Relaxed point defects in Ga7BN8 (Cm)

Each is one defect in a periodic cell, named by the atoms that it adds and removes. Nearby atoms may have rearranged, and its site needn't be the most stable one. Unless it was free, the lattice is the bulk crystal's, which may come from another functional.

Mn in place of one Ga atom (B4Ga27MnN32, charge +4), loosely relaxed in r2SCAN:
64
Lattice="-5.0464 6.2154 5.3808 5.0464 6.2154 -5.3808 -5.0805 6.2154 -5.3913" pbc="T T T"
N -1.505 13.699 -8.185
N -1.934 10.62 -7.954
Ga -0.007 10.79 -8.042
B -2.498 9.283 -7.152
N 0.721 9.334 -7.121
Ga -2.446 12.259 -7.097
N -1.972 9.332 -5.543
Ga 0.147 6.223 -5.36
Ga -0.011 9.338 -5.375
Ga -4.909 9.358 -5.395
Ga -5.053 12.442 -5.38
N -1.799 12.459 -5.357
Ga -4.958 15.55 -5.351
N -1.779 6.241 -5.35
Ga 2.593 7.75 -4.602
N 0.659 10.88 -4.452
Ga -2.517 13.984 -4.454
Ga -2.344 7.764 -4.413
N 0.704 7.811 -4.419
N -4.42 10.897 -4.421
Ga -2.489 10.915 -4.444
N -4.431 13.973 -4.441
N -4.403 17.14 -4.428
N -4.363 7.726 -4.341
Mn -4.918 7.65 -2.7
Ga 0.126 4.664 -2.628
Ga 0.197 7.812 -2.59
Ga -5.024 10.888 -2.621
Ga 0.039 10.932 -2.637
N -1.933 11.039 -2.558
N -1.919 13.821 -2.565
Ga -4.983 13.984 -2.614
N -6.956 14.168 -2.56
N -1.857 4.873 -2.504
N -1.792 7.593 -2.517
N -6.992 10.746 -2.49
N -4.244 6.314 -1.861
N -4.43 9.145 -1.869
N 0.948 3.089 -1.757
Ga -2.43 9.296 -1.762
N -4.128 12.403 -1.77
B -2.496 12.417 -1.794
Ga -2.437 3.121 -1.741
B -2.173 6.233 -1.737
N 0.779 6.227 -1.748
N 0.971 9.432 -1.725
Ga -7.534 12.527 -1.722
B -7.693 9.776 -1.522
N -1.936 6.218 -0.182
N -7.054 9.409 -0.175
N -1.951 12.393 -0.214
N -1.738 3.104 0.046
Ga -5.117 9.32 -0.003
N -1.794 9.323 0.001
Ga -0.031 12.38 -0.029
Ga -4.944 6.239 0.055
Ga -2.466 4.63 0.944
N -4.393 7.818 0.913
Ga -2.457 7.808 0.934
N -4.406 10.831 0.909
Ga -2.485 10.826 0.913
Ga -7.524 10.988 1.006
Ga -4.999 7.785 2.746
N -4.338 6.253 3.634

Mn in place of one Ga atom (B4Ga27MnN32, charge +2, atomic moments summing to 1.9 μB), loosely relaxed in r2SCAN:
64
Lattice="-5.0464 6.2154 5.3808 5.0464 6.2154 -5.3808 -5.0805 6.2154 -5.3913" pbc="T T T"
N -1.536 13.65 -8.21
Ga 0.033 10.836 -8.014
N -1.92 10.619 -7.94
B -2.486 9.303 -7.153
N 0.718 9.321 -7.124
Ga -2.426 12.3 -7.126
N -1.959 9.335 -5.551
N -1.771 6.238 -5.351
Ga 0.156 6.225 -5.361
Ga -4.908 9.348 -5.375
Ga -0.004 9.329 -5.375
N -1.782 12.453 -5.366
Ga -4.958 15.552 -5.347
Ga 2.635 7.738 -4.54
Ga -2.485 10.921 -4.456
Ga -2.507 13.971 -4.462
N -4.346 7.737 -4.403
Ga -2.381 7.769 -4.43
N 0.714 7.809 -4.415
N -4.422 10.917 -4.433
N 0.654 10.874 -4.449
N -4.425 13.969 -4.449
N -4.412 17.136 -4.431
Mn -4.887 7.668 -2.686
Ga 0.102 4.67 -2.617
Ga 0.153 7.796 -2.596
Ga -5.014 10.879 -2.626
Ga 0.039 10.936 -2.637
N -1.926 11.036 -2.567
N -1.913 13.819 -2.567
Ga -4.983 13.982 -2.621
N -6.957 14.159 -2.56
N -1.871 4.849 -2.515
N -1.834 7.605 -2.53
N -6.996 10.744 -2.49
N 0.949 3.103 -1.754
N -4.085 6.244 -1.812
N 0.775 6.233 -1.752
N -4.409 9.207 -1.836
Ga -2.445 9.309 -1.764
N -4.128 12.408 -1.772
B -2.487 12.41 -1.778
Ga -2.438 3.11 -1.737
B -2.402 6.22 -1.743
N 0.965 9.425 -1.728
Ga -7.533 12.519 -1.723
B -7.694 9.76 -1.527
N -1.953 6.214 -0.165
N -7.054 9.407 -0.177
N -1.954 12.392 -0.234
N -1.745 3.104 0.045
Ga -4.913 6.242 0.018
Ga -0.001 6.227 -0.005
Ga -5.104 9.325 -0.015
N -1.793 9.319 0.003
Ga -0.022 12.413 -0.004
Ga -2.47 4.626 0.946
N -4.405 7.822 0.928
Ga -2.468 7.803 0.937
N -4.399 10.837 0.921
Ga -2.47 10.834 0.925
Ga -7.529 10.98 1.003
Ga -4.991 7.79 2.754
N -4.338 6.25 3.638

Mn in place of one Ga atom (B4Ga27MnN32, atomic moments summing to 3.7 μB), loosely relaxed in r2SCAN:
64
Lattice="-5.0464 6.2154 5.3808 5.0464 6.2154 -5.3808 -5.0805 6.2154 -5.3913" pbc="T T T"
N -1.908 10.716 -7.963
Ga 0.065 10.876 -8.009
N -1.911 14.157 -7.931
B -2.496 9.338 -7.181
N 0.706 9.319 -7.145
Ga -2.468 12.429 -7.142
N -1.992 9.321 -5.638
Ga -5.057 6.241 -5.379
N -1.722 6.237 -5.36
Ga 0.19 6.21 -5.38
Ga -4.909 9.335 -5.387
Ga -0.028 9.312 -5.401
N -1.778 12.425 -5.375
Ga -4.901 15.545 -5.378
Ga -2.482 10.907 -4.46
N -4.399 13.957 -4.451
Ga -2.47 13.952 -4.455
N -4.392 7.784 -4.42
Mn -2.421 7.801 -4.423
N 0.661 7.801 -4.438
Ga 2.596 7.805 -4.44
N 0.646 10.836 -4.44
N -4.407 10.911 -4.444
N -4.394 17.133 -4.448
Ga 0.078 4.664 -2.624
Ga 0.076 7.75 -2.616
Ga -4.981 7.77 -2.61
Ga -4.986 10.871 -2.623
Ga 0.085 10.879 -2.612
N -1.889 11.036 -2.556
N -1.89 13.803 -2.554
Ga -4.982 13.984 -2.634
N -6.956 14.163 -2.574
N -1.895 4.821 -2.536
N -1.915 7.525 -2.511
N -6.962 10.71 -2.54
N 0.943 3.112 -1.787
N -4.12 6.204 -1.765
B -7.542 9.331 -1.755
N 0.947 9.319 -1.772
N -4.103 12.429 -1.788
B -2.466 12.431 -1.772
Ga -2.45 3.097 -1.747
B -2.478 6.193 -1.734
N 0.722 6.207 -1.743
N -4.343 9.325 -1.746
Ga -2.457 9.305 -1.75
Ga -7.501 12.455 -1.739
N -7.017 9.335 -0.172
N -1.938 12.439 -0.174
N -1.956 6.199 -0.149
N -1.759 3.105 0.02
Ga -4.898 6.209 0.012
Ga -0.008 6.217 0.005
Ga -5.068 9.325 0.001
N -1.748 9.314 0.008
Ga -2.462 4.62 0.945
N -4.389 7.795 0.938
Ga -2.455 7.797 0.927
N -4.375 10.843 0.94
Ga -2.442 10.845 0.916
Ga -7.507 10.94 0.944
Ga -4.963 7.766 2.76
N -4.313 6.219 3.636

Mn in place of one Ga atom (B4Ga27MnN32, charge -2, atomic moments summing to 3.9 μB), loosely relaxed in r2SCAN:
64
Lattice="-5.0464 6.2154 5.3808 5.0464 6.2154 -5.3808 -5.0805 6.2154 -5.3913" pbc="T T T"
N -1.911 10.729 -8.027
Ga 0.059 10.869 -8.016
N -1.904 14.149 -7.906
B -2.483 9.342 -7.215
N 0.704 9.318 -7.14
Ga -2.458 12.405 -7.123
N -1.954 9.387 -5.767
Ga -5.064 6.239 -5.379
Ga 0.134 6.226 -5.375
N -1.768 6.252 -5.354
Ga -4.895 9.31 -5.38
Ga -0.059 9.31 -5.382
Ga -5.078 12.409 -5.385
Ga -4.922 15.536 -5.393
N -1.793 12.387 -5.342
N -4.405 13.953 -4.455
N -4.4 17.115 -4.456
N -4.431 7.742 -4.435
N 0.68 7.793 -4.429
Ga 2.604 7.803 -4.416
Ga -2.452 10.782 -4.393
N 0.653 10.834 -4.427
N -4.406 10.898 -4.437
Ga -2.471 13.935 -4.45
Mn -2.36 7.989 -4.309
Ga 0.078 4.659 -2.631
Ga 0.048 7.748 -2.608
Ga -4.961 7.761 -2.623
Ga -4.974 10.873 -2.614
Ga 0.052 10.883 -2.606
Ga -4.995 13.99 -2.635
N -6.964 14.156 -2.629
N -1.892 4.793 -2.537
N -6.957 10.702 -2.525
N -1.891 11.193 -2.483
N -1.892 13.844 -2.546
N -1.87 7.438 -2.393
Ga -2.417 9.307 -1.919
N 0.941 3.111 -1.802
N -4.122 6.184 -1.757
N -4.33 9.321 -1.75
N 0.955 9.319 -1.769
N -4.121 12.452 -1.776
B -2.453 12.476 -1.751
Ga -2.454 3.105 -1.738
B -2.454 6.169 -1.723
N 0.736 6.193 -1.742
B -7.539 9.324 -1.741
Ga -7.504 12.469 -1.722
N -7.017 9.322 -0.164
N -1.945 12.466 -0.161
N -1.948 6.162 -0.122
N -1.765 9.323 -0.06
N -1.761 3.105 0.031
Ga -4.916 6.191 0.012
Ga -5.066 9.321 -0.016
N -4.394 7.788 0.925
Ga -2.453 7.797 0.869
N -4.387 10.846 0.925
Ga -2.451 10.851 0.859
Ga -7.51 10.959 0.937
Ga -2.461 4.609 0.975
Ga -4.963 7.77 2.754
N -4.315 6.224 3.631

Mn in place of one Ga atom (B4Ga27MnN32, charge -1, atomic moments summing to 4.5 μB), loosely relaxed in r2SCAN:
64
Lattice="-5.0464 6.2154 5.3808 5.0464 6.2154 -5.3808 -5.0805 6.2154 -5.3913" pbc="T T T"
N -1.901 10.736 -7.98
Ga 0.073 10.881 -8.011
N -1.917 14.159 -7.933
N 0.715 9.319 -7.151
B -2.476 9.359 -7.162
Ga -2.457 12.433 -7.137
N -1.949 9.415 -5.668
Ga 0.145 6.21 -5.382
Ga -4.906 9.307 -5.382
Ga -0.034 9.316 -5.403
Ga -5.084 12.421 -5.386
N -1.773 12.446 -5.367
Ga -4.91 15.538 -5.379
Ga 2.597 7.795 -4.451
Ga -2.471 10.901 -4.474
N -4.401 13.952 -4.451
Ga -2.47 13.961 -4.454
N -4.397 17.119 -4.451
N -4.473 7.729 -4.446
Mn -2.417 7.849 -4.387
N 0.662 7.795 -4.438
N 0.651 10.837 -4.44
N -4.404 10.898 -4.447
Ga 0.082 4.662 -2.622
Ga 0.074 7.747 -2.607
Ga -4.979 7.761 -2.632
Ga -4.987 10.865 -2.626
Ga 0.08 10.874 -2.618
N -1.895 11.044 -2.555
N -1.89 13.805 -2.556
Ga -4.984 13.983 -2.631
N -6.953 14.166 -2.569
N -1.886 4.828 -2.536
N -6.961 10.697 -2.549
N -1.862 7.545 -2.411
Ga -2.444 3.105 -1.755
N 0.952 3.115 -1.784
N -4.108 6.209 -1.76
B -7.541 9.325 -1.758
N -4.343 9.317 -1.751
N 0.948 9.319 -1.77
N -4.112 12.425 -1.791
B -2.469 12.419 -1.776
B -2.453 6.221 -1.722
N 0.737 6.2 -1.739
Ga -2.45 9.295 -1.749
Ga -7.509 12.447 -1.736
N -7.017 9.326 -0.175
N -1.956 12.427 -0.194
N -1.95 6.189 -0.122
Ga 0.001 0.002 -0.001
N -1.766 3.105 0.013
Ga -4.894 6.212 0.012
Ga -5.072 9.324 -0.005
N -1.755 9.327 0.023
N -6.799 12.414 -0.005
N -4.383 7.799 0.939
Ga -2.448 7.8 0.934
N -4.381 10.843 0.937
Ga -7.511 10.946 0.935
Ga -2.452 10.855 0.913
Ga -2.462 4.611 0.952
Ga -4.959 7.77 2.762
N -4.322 6.212 3.621

Mn in place of one Ga atom (B4Ga27MnN32, charge +1, atomic moments summing to 2.9 μB), loosely relaxed in r2SCAN:
64
Lattice="-5.0464 6.2154 5.3808 5.0464 6.2154 -5.3808 -5.0805 6.2154 -5.3913" pbc="T T T"
N -1.659 13.665 -8.292
Ga 0.058 10.875 -7.998
N -1.911 10.624 -7.935
B -2.484 9.309 -7.153
Ga -2.428 12.329 -7.155
N 0.715 9.325 -7.131
N -1.968 9.331 -5.554
Ga 0.141 6.225 -5.368
Ga -4.918 9.333 -5.373
Ga -0.021 9.333 -5.385
Ga -5.069 12.438 -5.385
N -1.768 12.452 -5.383
N -1.784 6.243 -5.346
Ga -4.943 15.554 -5.336
Ga 2.593 7.732 -4.574
Ga -2.48 10.918 -4.468
Ga -2.487 13.967 -4.47
N -4.389 7.737 -4.434
Ga -2.434 7.767 -4.412
N 0.676 7.814 -4.44
N -4.417 10.908 -4.434
N 0.658 10.864 -4.443
N -4.406 13.968 -4.447
N -4.41 17.143 -4.43
Mn -4.967 7.674 -2.659
Ga 0.105 4.672 -2.611
Ga 0.15 7.79 -2.61
Ga -4.993 10.849 -2.618
Ga 0.042 10.928 -2.637
N -1.919 11.033 -2.58
N -1.907 13.818 -2.574
Ga -4.978 13.984 -2.623
N -6.952 14.156 -2.557
N -1.862 4.844 -2.513
N -1.829 7.604 -2.522
N -6.987 10.739 -2.486
N 0.95 3.107 -1.759
N -4.03 6.233 -1.768
N -4.357 9.234 -1.785
Ga -2.44 9.307 -1.752
N -4.132 12.408 -1.779
B -2.486 12.399 -1.786
Ga -2.442 3.112 -1.745
B -2.413 6.21 -1.715
N 0.767 6.233 -1.744
N 0.971 9.417 -1.723
Ga -7.532 12.515 -1.721
B -7.683 9.748 -1.53
N -1.962 12.386 -0.262
N -7.04 9.408 -0.172
N -1.93 6.21 -0.141
N -1.759 3.106 0.029
Ga -4.885 6.239 0.012
Ga -5.073 9.332 -0.009
N -1.773 9.322 0.017
Ga -0.029 12.429 -0.003
N -4.396 7.82 0.942
Ga -2.457 7.803 0.941
Ga -2.458 10.844 0.928
N -4.391 10.853 0.933
Ga -2.464 4.617 0.952
Ga -7.528 10.982 1.006
Ga -4.984 7.787 2.761
N -4.335 6.24 3.634

Mn in place of one Ga atom (B4Ga27MnN32, charge +3, atomic moments summing to 1.1 μB), loosely relaxed in r2SCAN:
64
Lattice="-5.0464 6.2154 5.3808 5.0464 6.2154 -5.3808 -5.0805 6.2154 -5.3913" pbc="T T T"
N -1.485 13.647 -8.201
Ga 0.012 10.805 -8.03
N -1.93 10.617 -7.948
B -2.495 9.296 -7.156
N 0.716 9.322 -7.121
Ga -2.438 12.273 -7.109
N -1.967 9.338 -5.55
Ga 0.146 6.221 -5.359
Ga -0.01 9.329 -5.375
Ga -4.909 9.358 -5.39
N -1.789 12.454 -5.364
Ga -4.966 15.546 -5.35
N -1.783 6.241 -5.349
Ga 2.613 7.75 -4.566
N 0.655 10.871 -4.451
Ga -2.518 13.973 -4.459
N -4.356 7.724 -4.377
Ga -2.359 7.777 -4.426
N 0.708 7.807 -4.415
N -4.424 10.91 -4.433
Ga -2.491 10.922 -4.449
N -4.434 13.967 -4.448
N -4.415 17.134 -4.431
Mn -4.864 7.637 -2.696
Ga 0.096 4.672 -2.623
Ga 0.159 7.8 -2.594
Ga -5.021 10.879 -2.629
Ga 0.033 10.933 -2.637
N -1.934 11.04 -2.561
N -1.922 13.818 -2.564
Ga -4.989 13.979 -2.62
N -6.961 14.164 -2.56
N -1.88 4.857 -2.512
N -1.825 7.609 -2.529
N -6.998 10.741 -2.49
N -4.431 9.177 -1.856
N 0.942 3.098 -1.758
N 0.775 6.231 -1.754
N -4.085 6.269 -1.835
Ga -2.444 9.308 -1.767
N -4.134 12.403 -1.771
B -2.499 12.414 -1.781
Ga -2.44 3.114 -1.74
B -2.37 6.231 -1.742
N 0.961 9.427 -1.728
Ga -7.537 12.524 -1.723
B -7.703 9.77 -1.522
N -1.954 6.217 -0.169
N -7.061 9.402 -0.179
N -1.959 12.391 -0.217
N -1.741 3.104 0.046
Ga -4.928 6.233 0.041
Ga -0.001 6.226 -0.004
Ga -5.115 9.315 -0.017
N -1.803 9.319 0.001
Ga -0.032 12.393 -0.02
Ga -2.47 4.631 0.946
N -4.407 7.816 0.92
Ga -2.469 7.802 0.937
N -4.414 10.828 0.915
Ga -2.489 10.825 0.919
Ga -7.532 10.98 1.002
Ga -5.001 7.786 2.749
N -4.342 6.251 3.634
